Relaxed structures: Hg0.4375Zn0.5625Te/Hg0.375Cd0.625Se0.625Te0.375 on CdTe(110)

Each layer is strained to the substrate's lattice, and an alloy is one quasirandom cell.

Bulk Hg0.375Cd0.625Se0.625Te0.375, strained in its (110) plane (10 Cd, 6 Hg, 10 Se and 6 Te atoms), relaxed in r2SCAN+rVV10:
32
Lattice="9.232 0 0 0 13.056 0 0 0 8.5574" pbc="T T T"
Se 2.331 4.981 1.017
Se 6.896 5 1.033
Hg 0.011 6.447 1.02
Te 2.355 11.419 1.042
Se 6.884 11.401 1.037
Cd 4.735 13.022 0.983
Hg 4.604 6.519 1.05
Hg 9.155 12.909 1.104
Cd 2.301 3.295 3.098
Te 4.646 1.688 3.22
Cd 6.908 3.427 3.211
Se 4.65 8.207 3.215
Te 9.198 8.252 3.209
Cd 6.799 9.836 3.208
Te 9.185 1.694 3.252
Cd 2.429 9.722 3.299
Cd 0 12.801 5.34
Te 2.355 5.009 5.36
Se 6.882 5 5.385
Hg 9.154 6.475 5.412
Cd 4.733 6.614 5.374
Se 2.341 11.407 5.388
Se 6.883 11.416 5.385
Cd 4.61 12.946 5.432
Cd 2.285 9.616 7.414
Te 9.201 1.644 7.47
Se 4.648 1.651 7.473
Hg 2.381 3.168 7.516
Hg 6.855 3.263 7.49
Se 4.64 8.24 7.492
Se 9.194 8.22 7.493
Cd 6.929 9.719 7.492

A superlattice of the two layers (20 Cd, 26 Hg, 20 Se, 44 Te and 18 Zn atoms), relaxed in r2SCAN:
128
Lattice="9.232 0 0 0 13.056 0 0 0 34.3748" pbc="T T T"
Te 2.445 5.003 1.026
Zn 4.639 6.576 1.011
Te 2.322 11.421 1.044
Hg 4.643 0.015 1.084
Te 6.8 4.934 1.128
Hg 9.225 6.473 1.053
Te 6.914 11.368 1.056
Hg 9.208 13.026 1.182
Te 4.728 1.756 3.321
Hg 2.317 3.33 3.33
Zn 6.897 3.36 3.302
Te 4.616 8.04 3.275
Te 9.112 1.788 3.355
Te 0.008 8.139 3.364
Hg 2.347 9.791 3.362
Hg 6.895 9.773 3.401
Zn 4.647 0.142 5.433
Te 6.926 4.999 5.426
Te 2.313 11.787 5.412
Zn 9.2 0.164 5.471
Te 2.3 5.124 5.548
Zn 4.647 6.511 5.451
Zn 9.197 6.532 5.46
Te 6.912 11.662 5.549
Te 0 1.912 7.498
Te 4.616 1.879 7.46
Zn 2.332 3.365 7.54
Zn 6.903 3.354 7.533
Te 4.734 8.175 7.544
Te 9.108 8.275 7.463
Hg 2.331 9.785 7.485
Zn 6.898 9.836 7.525
Hg 4.651 0.092 9.677
Hg 9.19 0.082 9.682
Te 6.809 4.872 9.735
Te 2.419 4.979 9.652
Zn 4.647 6.52 9.669
Hg 9.196 6.477 9.68
Te 6.915 11.403 9.661
Te 2.309 11.529 9.725
Zn 6.895 3.353 11.95
Te 4.617 8.045 11.877
Te 4.733 1.753 11.988
Te 9.106 1.801 11.954
Hg 2.322 3.323 11.988
Te 0.006 8.145 11.985
Hg 2.342 9.801 11.977
Hg 6.898 9.799 12.017
Te 2.304 11.797 14.043
Zn 4.643 0.156 14.11
Zn 9.198 0.186 14.063
Te 6.922 5 14.06
Zn 4.65 6.515 14.053
Zn 9.191 6.525 14.064
Te 2.3 5.12 14.205
Te 6.92 11.671 14.183
Te 4.619 1.893 16.137
Te 9.212 1.888 16.12
Te 9.081 8.245 16.084
Te 4.734 8.253 16.073
Hg 2.274 9.762 16.077
Zn 2.298 3.392 16.248
Zn 6.914 3.39 16.213
Zn 6.915 9.9 16.207
Se 6.908 4.837 18.233
Se 2.314 4.863 18.233
Hg 4.626 6.421 18.249
Hg 9.217 6.364 18.243
Se 6.9 11.348 18.215
Cd 4.741 12.992 18.202
Hg 9.133 12.981 18.202
Te 2.329 11.452 18.347
Cd 2.306 3.183 20.326
Se 4.653 8.122 20.424
Te 9.206 8.158 20.44
Cd 6.813 9.755 20.393
Te 4.655 1.589 20.496
Te 9.179 1.602 20.485
Cd 6.908 3.332 20.463
Cd 2.43 9.645 20.524
Te 2.357 4.93 22.562
Se 6.876 4.927 22.611
Cd 4.731 6.554 22.604
Se 2.341 11.305 22.636
Se 6.885 11.31 22.589
Cd 0 12.704 22.569
Hg 9.152 6.396 22.656
Cd 4.612 12.837 22.695
Se 4.65 1.564 24.712
Te 9.202 1.553 24.696
Hg 2.382 3.084 24.707
Hg 6.858 3.183 24.716
Se 4.638 8.148 24.741
Se 9.195 8.131 24.736
Cd 2.283 9.53 24.666
Cd 6.929 9.63 24.707
Se 2.33 4.885 26.783
Se 6.899 4.91 26.822
Hg 0.019 6.367 26.829
Te 2.354 11.335 26.848
Se 6.882 11.321 26.801
Cd 4.732 12.942 26.784
Hg 4.601 6.425 26.861
Hg 9.154 12.833 26.908
Cd 2.298 3.19 28.851
Te 4.649 1.595 29.027
Cd 6.91 3.34 28.997
Se 4.655 8.122 29.029
Te 9.199 8.171 29.008
Cd 6.801 9.755 28.964
Te 9.184 1.59 29.069
Cd 2.433 9.638 29.103
Te 2.356 4.938 31.084
Se 6.887 4.93 31.16
Hg 9.163 6.399 31.222
Cd 4.729 6.534 31.193
Se 2.354 11.302 31.206
Se 6.885 11.312 31.154
Cd 0.007 12.707 31.184
Cd 4.616 12.842 31.239
Se 4.643 1.57 33.248
Hg 2.421 3.119 33.249
Cd 6.924 9.584 33.224
Te 9.23 1.608 33.26
Hg 6.843 3.18 33.255
Se 9.221 8.161 33.291
Cd 2.323 9.557 33.263
Se 4.645 8.08 33.395
